Relaxed surfaces of NiGeP (P21/c)

Miller indices refer to the conventional cell with roughly a = 5.9 Å, b = 5.8 Å, c = 5.9 Å, beta = 119.8°. A slab's termination, or an adsorbate's site, needn't be the most stable one. Unless it was free, the lattice is the bulk crystal's, which may come from another functional.

A (10-1) slab (8 Ge, 8 Ni and 8 P atoms), relaxed in r2SCAN:
24
Lattice="5.7843 0 0 0 5.8774 0 0 0 22.5285" pbc="T T F"
P 5.157 2.426 7.166
Ge 3.926 5.414 7.317
Ni 0.236 0.479 7.65
Ni 3.137 3.236 7.732
Ge 0.922 4.106 7.749
P 2.305 1.23 7.878
Ge 5.045 1.526 9.57
P 3.621 4.278 9.597
Ni 5.674 5.084 9.943
Ni 2.852 2.258 10.135
Ge 2.062 0.042 10.233
P 0.763 3.088 10.521
P 5.021 5.732 12.007
Ge 3.723 2.901 12.295
Ni 2.933 0.684 12.394
Ni 0.11 3.735 12.586
P 2.163 4.542 12.931
Ge 0.739 1.416 12.958
P 3.479 1.713 14.651
Ge 4.862 4.714 14.779
Ni 2.647 5.583 14.796
Ni 5.548 2.464 14.879
Ge 1.859 3.406 15.212
P 0.628 0.517 15.362

A (10-1) slab with C added as an adsorbate (1 C, 16 Ge, 16 Ni and 16 P atoms), relaxed in r2SCAN with the first 24 atoms held:
49
Lattice="5.7843 5.8774 0 -5.7843 5.8774 0 0 0 22.5285" pbc="T T F"
P -0.628 2.426 5.916
P -0.628 8.303 5.916
Ge -1.859 5.414 6.067
Ge 3.926 5.414 6.067
Ni 0.236 0.479 6.4
Ni 0.236 6.356 6.4
Ni -2.647 3.236 6.482
Ni 3.137 3.236 6.482
Ge 0.922 4.106 6.499
Ge 0.922 9.984 6.499
P -3.479 7.107 6.628
P 2.305 7.107 6.628
Ge -0.739 1.526 8.32
P -2.163 4.278 8.347
P 3.621 4.278 8.347
Ge -0.739 7.404 8.32
Ni -0.11 5.084 8.693
Ni -0.11 10.962 8.693
Ni -2.933 8.136 8.885
Ni 2.852 8.136 8.885
Ge -3.723 5.919 8.983
Ge 2.062 5.919 8.983
P 0.763 3.088 9.271
P 0.763 8.965 9.271
P -0.769 5.749 10.745
P 5.034 5.716 10.778
Ge -2.059 2.933 10.975
Ge -2.06 8.787 11.053
Ni -2.845 6.572 11.159
Ni 2.95 6.562 11.199
Ni 0.105 3.749 11.317
Ni 0.113 9.612 11.384
Ge 0.751 1.421 11.709
P 2.155 4.526 11.7
P -3.618 4.575 11.666
Ge 0.749 7.281 11.695
P 3.56 7.581 13.31
Ge -0.805 4.765 13.437
P -2.262 7.581 13.439
Ni -0.164 2.451 13.632
Ni -3.079 5.564 13.574
Ni 2.588 5.626 13.592
Ge -0.893 10.539 13.605
C 0.534 6.257 13.695
Ni -0.131 8.241 13.673
Ge 1.957 9.254 13.93
Ge 1.918 3.386 14.011
P -5.108 6.367 14.141
P 1.285 6.877 15.095

A (10-1) slab with O added as an adsorbate (16 Ge, 16 Ni, 1 O and 16 P atoms), relaxed in r2SCAN with the first 24 atoms held:
49
Lattice="5.7843 5.8774 0 -5.7843 5.8774 0 0 0 22.5285" pbc="T T F"
P -0.628 2.426 5.916
P -0.628 8.303 5.916
Ge -1.859 5.414 6.067
Ge 3.926 5.414 6.067
Ni 0.236 0.479 6.4
Ni 0.236 6.356 6.4
Ni -2.647 3.236 6.482
Ni 3.137 3.236 6.482
Ge 0.922 4.106 6.499
Ge 0.922 9.984 6.499
P -3.479 7.107 6.628
P 2.305 7.107 6.628
Ge -0.739 1.526 8.32
P -2.163 4.278 8.347
P 3.621 4.278 8.347
Ge -0.739 7.404 8.32
Ni -0.11 5.084 8.693
Ni -0.11 10.962 8.693
Ni -2.933 8.136 8.885
Ni 2.852 8.136 8.885
Ge -3.723 5.919 8.983
Ge 2.062 5.919 8.983
P 0.763 3.088 9.271
P 0.763 8.965 9.271
P -0.764 5.744 10.75
P 5.029 5.747 10.76
Ge -2.095 2.928 11.048
Ge -2.075 8.799 11.016
Ni -2.844 6.56 11.163
Ni 2.949 6.563 11.156
Ni 0.081 3.765 11.337
Ni 0.093 9.643 11.375
Ge 0.754 1.469 11.602
P -3.661 4.57 11.73
P 2.137 4.56 11.668
Ge 0.76 7.306 11.661
P -2.195 7.509 13.339
P 3.594 7.484 13.371
Ni -0.097 2.356 13.59
Ge -0.859 4.614 13.565
Ni -3.059 5.527 13.626
Ni 2.682 5.505 13.584
Ni -0.115 8.203 13.637
Ge -1.066 10.287 13.708
Ge 1.956 3.329 13.946
Ge 1.995 9.173 13.963
P 0.703 6.284 14.153
P -4.892 6.486 14.34
O -0.107 11.316 14.966

A (10-1) slab with O added as an adsorbate (16 Ge, 16 Ni, 1 O and 16 P atoms), relaxed in r2SCAN with the first 24 atoms held:
49
Lattice="5.7843 5.8774 0 -5.7843 5.8774 0 0 0 22.5285" pbc="T T F"
P -0.628 2.426 5.916
P -0.628 8.303 5.916
Ge -1.859 5.414 6.067
Ge 3.926 5.414 6.067
Ni 0.236 0.479 6.4
Ni 0.236 6.356 6.4
Ni -2.647 3.236 6.482
Ni 3.137 3.236 6.482
Ge 0.922 4.106 6.499
Ge 0.922 9.984 6.499
P -3.479 7.107 6.628
P 2.305 7.107 6.628
Ge -0.739 1.526 8.32
P -2.163 4.278 8.347
P 3.621 4.278 8.347
Ge -0.739 7.404 8.32
Ni -0.11 5.084 8.693
Ni -0.11 10.962 8.693
Ni -2.933 8.136 8.885
Ni 2.852 8.136 8.885
Ge -3.723 5.919 8.983
Ge 2.062 5.919 8.983
P 0.763 3.088 9.271
P 0.763 8.965 9.271
P -0.752 5.732 10.762
P 5.035 5.764 10.753
Ge -2.077 2.931 11.015
Ge -2.064 8.794 11.031
Ni 2.944 6.576 11.137
Ni -2.838 6.571 11.166
Ni 0.099 3.75 11.369
Ni 0.107 9.645 11.359
Ge 0.751 1.482 11.631
P -3.622 4.558 11.702
P 2.166 4.57 11.672
Ge 0.754 7.307 11.688
P 3.55 7.56 13.319
P -2.232 7.544 13.415
Ge -0.906 10.504 13.526
Ni -0.134 2.418 13.645
Ge -0.84 4.65 13.584
Ni -3.038 5.528 13.592
Ni 2.72 5.562 13.56
Ni -0.151 8.283 13.639
Ge 1.97 3.4 13.939
Ge 1.955 9.229 13.974
P -5.028 6.221 14.141
P 0.712 6.346 14.135
O 0.305 1.266 15.298

A (10-1) slab with O added as an adsorbate (16 Ge, 16 Ni, 1 O and 16 P atoms), relaxed in r2SCAN with the first 24 atoms held:
49
Lattice="5.7843 5.8774 0 -5.7843 5.8774 0 0 0 22.5285" pbc="T T F"
P -0.628 2.426 5.916
P -0.628 8.303 5.916
Ge -1.859 5.414 6.067
Ge 3.926 5.414 6.067
Ni 0.236 0.479 6.4
Ni 0.236 6.356 6.4
Ni -2.647 3.236 6.482
Ni 3.137 3.236 6.482
Ge 0.922 4.106 6.499
Ge 0.922 9.984 6.499
P -3.479 7.107 6.628
P 2.305 7.107 6.628
Ge -0.739 1.526 8.32
P -2.163 4.278 8.347
P 3.621 4.278 8.347
Ge -0.739 7.404 8.32
Ni -0.11 5.084 8.693
Ni -0.11 10.962 8.693
Ni -2.933 8.136 8.885
Ni 2.852 8.136 8.885
Ge -3.723 5.919 8.983
Ge 2.062 5.919 8.983
P 0.763 3.088 9.271
P 0.763 8.965 9.271
P -0.782 5.791 10.745
P 5.023 5.779 10.759
Ge -2.091 2.947 11.039
Ge -2.069 8.812 11.037
Ni 2.933 6.59 11.144
Ni -2.866 6.597 11.173
Ni 0.084 3.828 11.276
Ni 0.099 9.66 11.342
Ge 0.728 1.542 11.586
P -3.644 4.579 11.711
P 2.147 4.582 11.677
Ge 0.748 7.334 11.685
P -2.288 7.572 13.414
P 3.519 7.56 13.369
Ni -0.184 2.4 13.526
Ge -0.88 4.679 13.526
Ni 2.665 5.563 13.548
Ge -0.9 10.55 13.526
Ni -3.108 5.562 13.569
Ni -0.208 8.31 13.609
Ge 1.871 3.379 13.958
Ge 1.902 9.258 13.984
P 0.656 6.378 14.104
P -5.093 6.344 14.349
O 0.521 0.653 15.825

A (10-1) slab (16 Ge, 16 Ni and 16 P atoms), relaxed in r2SCAN with the first 24 atoms held:
48
Lattice="5.7843 5.8774 0 -5.7843 5.8774 0 0 0 22.5285" pbc="T T F"
P -0.628 2.426 5.916
P -0.628 8.303 5.916
Ge -1.859 5.414 6.067
Ge 3.926 5.414 6.067
Ni 0.236 0.479 6.4
Ni 0.236 6.356 6.4
Ni -2.647 3.236 6.482
Ni 3.137 3.236 6.482
Ge 0.922 4.106 6.499
Ge 0.922 9.984 6.499
P -3.479 7.107 6.628
P 2.305 7.107 6.628
Ge -0.739 1.526 8.32
P -2.163 4.278 8.347
P 3.621 4.278 8.347
Ge -0.739 7.404 8.32
Ni -0.11 5.084 8.693
Ni -0.11 10.962 8.693
Ni -2.933 8.136 8.885
Ni 2.852 8.136 8.885
Ge -3.723 5.919 8.983
Ge 2.062 5.919 8.983
P 0.763 3.088 9.271
P 0.763 8.965 9.271
P -0.761 5.734 10.756
P 5.023 5.734 10.757
Ge -2.06 2.902 11.045
Ge -2.06 8.781 11.044
Ni -2.85 6.564 11.146
Ni 2.934 6.564 11.144
Ni 0.11 3.737 11.338
Ni 0.111 9.615 11.339
Ge 0.74 1.416 11.709
P -3.62 4.544 11.677
P 2.162 4.545 11.677
Ge 0.739 7.295 11.702
P -2.306 7.588 13.392
P 3.478 7.585 13.394
Ge -0.924 4.709 13.53
Ni -3.139 5.581 13.544
Ni 2.647 5.579 13.543
Ge -0.919 10.586 13.532
Ni -0.238 2.463 13.628
Ni -0.236 8.337 13.626
Ge 1.859 3.404 13.953
Ge 1.86 9.28 13.953
P -5.159 6.394 14.116
P 0.626 6.391 14.107
